Relaxed structures from a DFT study of the aqueous equilibrium [Ni(H2O)6]²⁺ + C3H3NS ⇌ [Ni(C3H3NS)(H2O)5]²⁺ + H2O; ligand, in any protonation state: thiazole

They can include metastable forms and fragments. Learned potentials proposed many of the starting structures.

A dissolved species (3 C, 13 H, 1 N, 1 Ni, 5 O and 1 S atoms, charge +2, triplet), relaxed in B3LYP-D4 in a continuum of water:
24
pbc="F F F"
Ni -0.58 0.219 -0.409
C 2.887 -1.269 1.608
C 1.997 -1.085 0.589
N 0.93 -0.27 0.904
C 0.998 0.168 2.143
S 2.369 -0.391 2.994
H 3.801 -1.862 1.615
H 2.067 -1.52 -0.408
H 0.257 0.826 2.599
O -1.988 0.18 1.149
O -2.146 0.652 -1.747
O -0.269 2.274 -0.105
O 0.706 0.355 -2.06
O -0.95 -1.81 -0.82
H -2.886 0.439 0.885
H -2.086 -0.698 1.552
H -1.85 1.107 -2.553
H -2.864 1.2 -1.391
H -0.958 2.823 -0.516
H -0.25 2.547 0.827
H 1.042 -0.505 -2.363
H 1.498 0.889 -1.884
H -0.169 -2.345 -1.037
H -1.556 -1.925 -1.571

A dissolved species (3 C, 13 H, 1 N, 1 Ni, 5 O and 1 S atoms, charge +2, triplet), relaxed in B3LYP-D4 in a continuum of water:
24
pbc="F F F"
Ni 0.284 -0.326 -0.596
C -0.745 1.46 3.148
C 0.059 0.95 2.168
N -0.618 0.509 1.051
C -1.918 0.674 1.166
S -2.389 1.381 2.647
H -0.461 1.87 4.116
H 1.145 0.874 2.206
H -2.639 0.39 0.398
O -0.837 0.895 -1.882
O 1.443 -1.587 0.613
O 1.839 1.087 -0.536
O 1.233 -1.211 -2.252
O -1.183 -1.815 -0.808
H -0.898 1.826 -1.61
H -0.502 0.916 -2.794
H 1.72 -2.399 0.159
H 1.016 -1.884 1.434
H 2.725 0.689 -0.538
H 1.833 1.7 -1.289
H 0.629 -1.697 -2.838
H 1.705 -0.587 -2.828
H -1.423 -2.253 0.025
H -2.019 -1.465 -1.159

A dissolved species (3 C, 13 H, 1 N, 1 Ni, 5 O and 1 S atoms, charge +2, triplet), relaxed in B3LYP-D4 in a continuum of water:
24
pbc="F F F"
Ni 0.093 0.721 0.157
C -0.597 -3.334 -1.018
C -0.297 -2.009 -1.159
N -0.301 -1.296 0.022
C -0.6 -2.056 1.054
S -0.894 -3.686 0.64
H -0.657 -4.103 -1.786
H -0.064 -1.502 -2.094
H -0.657 -1.695 2.08
O 1.985 0.491 -0.727
O 0.467 2.787 0.32
O 0.964 0.485 2.055
O -1.775 1.096 1.036
O -0.78 1.161 -1.7
H -2.06 0.457 1.709
H 2.087 -0.242 -1.355
H 1.345 3.015 0.668
H 1.922 0.331 2.01
H -0.246 0.869 -2.457
H 0.857 1.258 2.634
H -1.65 0.749 -1.83
H 0.394 3.259 -0.525
H 2.284 1.282 -1.206
H -1.817 1.964 1.471

A dissolved species (3 C, 13 H, 1 N, 1 Ni, 5 O and 1 S atoms, charge +2, triplet), relaxed in B3LYP-D4 in a continuum of water:
24
pbc="F F F"
Ni -0.155 -0.597 0.286
C 1.236 2.908 -1.737
C 1.302 1.792 -0.952
N 0.107 1.117 -0.823
C -0.863 1.701 -1.494
S -0.369 3.111 -2.321
H 2.032 3.606 -1.995
H 2.191 1.417 -0.447
H -1.888 1.332 -1.53
O 1.136 0.109 1.787
O -1.444 -1.412 -1.162
O -0.395 -2.36 1.413
O 1.439 -1.568 -0.672
O -1.836 0.227 1.234
H 1.666 -0.589 2.206
H 0.668 0.547 2.517
H -1.084 -2.207 -1.589
H -2.31 -1.678 -0.813
H -1.213 -2.847 1.221
H -0.394 -2.227 2.375
H 2.225 -1.027 -0.854
H 1.764 -2.33 -0.166
H -2.048 -0.199 2.081
H -1.771 1.176 1.433

A dissolved species with 12 outer waters (3 C, 37 H, 1 N, 1 Ni, 17 O and 1 S atoms, charge +2, triplet), relaxed in B3LYP-D4 in a continuum of water:
60
pbc="F F F"
Ni -0.701 -0.43 -0.414
C -2.582 -4.234 -1.118
C -2.457 -2.874 -1.084
N -1.249 -2.425 -0.601
C -0.453 -3.416 -0.268
S -1.138 -4.96 -0.527
H -3.428 -4.832 -1.451
H -3.211 -2.156 -1.4
H 0.552 -3.283 0.131
O 1.105 -0.854 -1.411
O -0.197 1.623 -0.154
O 0.115 -0.833 1.46
O -2.613 -0.026 0.408
O -1.479 0.023 -2.355
H -2.852 -0.728 1.071
H 1.779 -1.374 -0.897
H 0.756 1.768 0.091
H 1.053 -0.551 1.612
H -1.188 -0.687 -2.977
H -0.4 -0.483 2.223
H -2.468 0.048 -2.358
H -0.296 2.1 -1.008
H 1.575 -0.064 -1.772
H -2.584 0.812 0.926
O -0.131 -1.982 -3.628
H 0.487 -1.729 -2.905
H 0.332 -1.755 -4.449
O 2.706 -0.133 1.775
H 3.084 0.042 2.668
H 2.742 0.713 1.266
O -1.966 2.238 1.826
H -2.388 3.109 1.826
H -1.255 2.26 1.142
O -0.255 2.395 -2.801
H -0.804 1.576 -2.865
H -0.697 3.075 -3.33
O 3.715 0.263 4.313
H 3.341 1.042 4.754
H 4.674 0.414 4.327
O 2.444 2.055 0.215
H 2.713 2.98 0.432
H 2.611 1.923 -0.745
O -4.128 0.313 -1.855
H -3.792 0.153 -0.942
H -4.733 -0.422 -2.038
O 2.265 1.404 -2.447
H 1.447 1.865 -2.75
H 2.855 1.353 -3.214
O 3.131 4.611 0.953
H 2.547 5.291 0.58
H 4.022 4.88 0.678
O 2.912 -2.207 0.06
H 3.787 -2.269 -0.352
H 2.995 -1.502 0.75
O -1.435 0.144 3.518
H -1.657 1.011 3.107
H -1.055 0.337 4.388
O -3.079 -1.788 2.397
H -2.516 -1.231 2.98
H -2.559 -2.592 2.239
